Relaxed surfaces of SrLiP (P63/mmc)

Miller indices refer to the conventional cell with roughly a = 4.3 Å, c = 8.0 Å. A slab's termination, or an adsorbate's site, needn't be the most stable one. Unless it was free, the lattice is the bulk crystal's, which may come from another functional.

A (10-11) slab (20 Li, 20 P and 20 Sr atoms), relaxed in r2SCAN+rVV10:
60
Lattice="8.7242 0 0 2.1811 8.8529 0 0 0 32.4824" pbc="T T F"
Sr 0.052 0.115 8.023
Li 4.462 6.391 8.094
Li 8.587 6.6 8.104
P 2.17 6.118 8.992
Li 4.349 0.085 9.201
P 6.537 6.091 9.207
Sr 4.387 3.463 9.502
Sr 8.709 3.721 9.462
P 6.627 1.325 9.596
P 2.116 1.375 9.64
Li 8.726 0.92 10.964
Sr 4.403 7.363 11.164
Sr 8.683 7.372 11.195
Li 2.193 4.997 11.357
Li 6.536 5.002 11.463
P 8.738 4.349 12.474
P 4.349 4.411 12.509
Sr 2.321 1.99 12.761
Sr 6.399 1.997 12.755
P 2.18 8.556 13.134
P 6.545 8.462 13.194
Li 4.359 7.948 14.281
Li 8.728 8.053 14.332
Sr 2.142 5.626 14.525
Sr 6.582 5.634 14.598
Li 8.727 3.145 14.69
Li 4.357 3.351 14.83
P 6.533 2.724 15.9
P 2.187 2.773 15.927
Sr 4.332 0.406 16.232
Sr 8.754 0.386 16.25
P 4.357 6.873 16.555
P 8.734 6.922 16.583
Li 2.186 6.295 17.652
Li 6.541 6.501 17.793
Sr 8.686 4.011 17.884
Sr 4.402 4.02 17.958
Li 6.539 1.592 18.15
Li 2.184 1.697 18.201
P 4.363 1.09 19.349
P 8.723 1.184 19.288
Sr 8.868 7.649 19.727
Sr 4.222 7.656 19.722
P 2.194 5.234 19.973
P 6.53 5.297 20.008
Li 8.731 4.643 21.019
Li 4.351 4.648 21.126
Sr 2.14 2.283 21.319
Sr 6.585 2.274 21.288
Li 6.541 8.726 21.519
P 4.427 8.271 22.843
P 8.641 8.321 22.886
Sr 6.558 5.925 23.02
Sr 2.156 6.183 22.98
Li 8.738 0.708 23.282
P 8.731 3.554 23.275
P 4.373 3.528 23.491
Li 6.68 3.045 24.378
Li 2.081 3.255 24.389
Sr 4.31 0.678 24.459

A (10-11) slab (10 Li, 10 P and 10 Sr atoms), relaxed in r2SCAN+rVV10 with the first 15 atoms held:
30
Lattice="4.3621 0 0 2.1811 8.8529 0 0 0 32.1977" pbc="T T F"
P 4.362 4.356 12.54
Sr 2.181 2.008 12.825
P 2.181 8.514 13.109
Li 4.362 7.976 14.248
Sr 2.181 5.629 14.533
Li 4.362 3.281 14.818
P 2.181 2.744 15.957
Sr 4.362 0.396 16.241
P 4.362 6.902 16.526
Li 2.181 6.364 17.665
Sr 4.362 4.017 17.949
Li 2.181 1.669 18.234
P 4.362 1.132 19.373
Sr 4.362 7.637 19.658
P 2.181 5.29 19.942
Li 4.362 6.214 7.806
Sr 2.181 8.821 7.874
P 2.181 5.989 9.071
Sr 4.362 3.617 9.519
P 2.181 1.29 9.642
Li 4.362 0.762 10.899
Sr 4.362 7.252 11.117
Li 2.181 4.956 11.44
Li 4.362 4.644 21.082
Sr 2.181 2.219 21.344
P 4.362 8.256 22.828
Sr 2.181 6.045 23.045
Li 4.362 0.689 23.338
P 4.362 3.47 23.3
Li 2.181 2.844 24.41

A (10-10) slab (8 Li, 8 P and 8 Sr atoms), relaxed in r2SCAN+rVV10:
24
Lattice="4.3621 0 0 0 8.0064 0 0 0 30.5108" pbc="T T F"
Sr 0 3.456 8.336
P 2.181 1.6 8.785
Li 0 0.37 8.906
Li 2.181 6.782 8.968
P 0 6.057 10.039
Sr 2.181 4.163 11.455
Sr 2.181 0.389 11.568
Li 0 6.179 12.648
P 0 2.28 12.82
P 2.181 6.223 13.909
Li 2.181 2.335 14.088
Sr 0 0.263 15.226
Sr 0 4.266 15.285
Li 2.181 6.338 16.423
P 2.181 2.22 16.602
P 0 6.284 17.691
Li 0 2.176 17.863
Sr 2.181 4.393 18.943
Sr 2.181 0.16 19.056
P 0 2.054 20.472
Li 2.181 2.779 21.543
Li 0 4.374 21.605
P 2.181 5.604 21.726
Sr 0 7.459 22.174

A (10-12) slab (10 Li, 10 P and 10 Sr atoms), relaxed in r2SCAN+rVV10:
30
Lattice="4.3621 0 0 0 11.0085 0 0 0 27.3058" pbc="T T F"
Li 2.181 3.162 7.553
Sr 2.181 0.047 8.001
P 0 9.002 7.995
Sr 0 5.923 8.386
P 0 2.727 8.477
Li 2.181 8.147 8.618
Li 0 0.801 10.259
P 2.181 6.339 10.449
Sr 2.181 3.171 10.843
Sr 0 8.766 10.974
P 2.181 0.087 11.359
Li 0 5.52 11.44
P 0 3.823 13.196
Li 2.181 9.378 13.251
Sr 0 0.638 13.653
Sr 2.181 6.142 13.653
Li 2.181 2.906 14.055
P 0 8.461 14.11
P 2.181 1.189 15.947
Li 0 6.763 15.866
Sr 0 3.518 16.332
Sr 2.181 9.113 16.463
P 2.181 5.945 16.857
Li 0 0.475 17.046
Li 2.181 4.136 18.688
P 0 9.556 18.829
Sr 0 6.36 18.92
Sr 2.181 1.228 19.304
P 0 3.282 19.311
Li 2.181 9.121 19.753

A (11-20) slab (10 Li, 10 P and 10 Sr atoms), relaxed in r2SCAN+rVV10:
30
Lattice="7.5554 0 0 0 8.0064 0 0 0 24.1242" pbc="T T F"
Li 7.536 0.03 6.693
Li 7.536 4.034 6.693
P 6.16 2.032 7.579
P 1.356 6.035 7.579
Sr 3.758 0.03 7.855
Sr 3.758 4.034 7.855
Sr 7.536 0.03 9.795
Sr 7.536 4.034 9.795
P 2.551 2.032 9.857
Li 5.059 2.032 9.897
Li 2.457 6.035 9.897
P 4.965 6.035 9.857
Sr 3.758 0.03 12.033
Li 1.257 2.032 12.033
P 6.325 2.032 12.033
Sr 3.758 4.034 12.033
P 1.191 6.035 12.033
Li 6.258 6.035 12.033
P 2.551 2.032 14.21
Li 5.059 2.032 14.169
Li 2.457 6.035 14.169
P 4.965 6.035 14.21
Sr 7.536 0.03 14.271
Sr 7.536 4.034 14.271
Sr 3.758 0.03 16.211
Sr 3.758 4.034 16.211
P 6.16 2.032 16.487
P 1.356 6.035 16.487
Li 7.536 0.03 17.373
Li 7.536 4.034 17.373
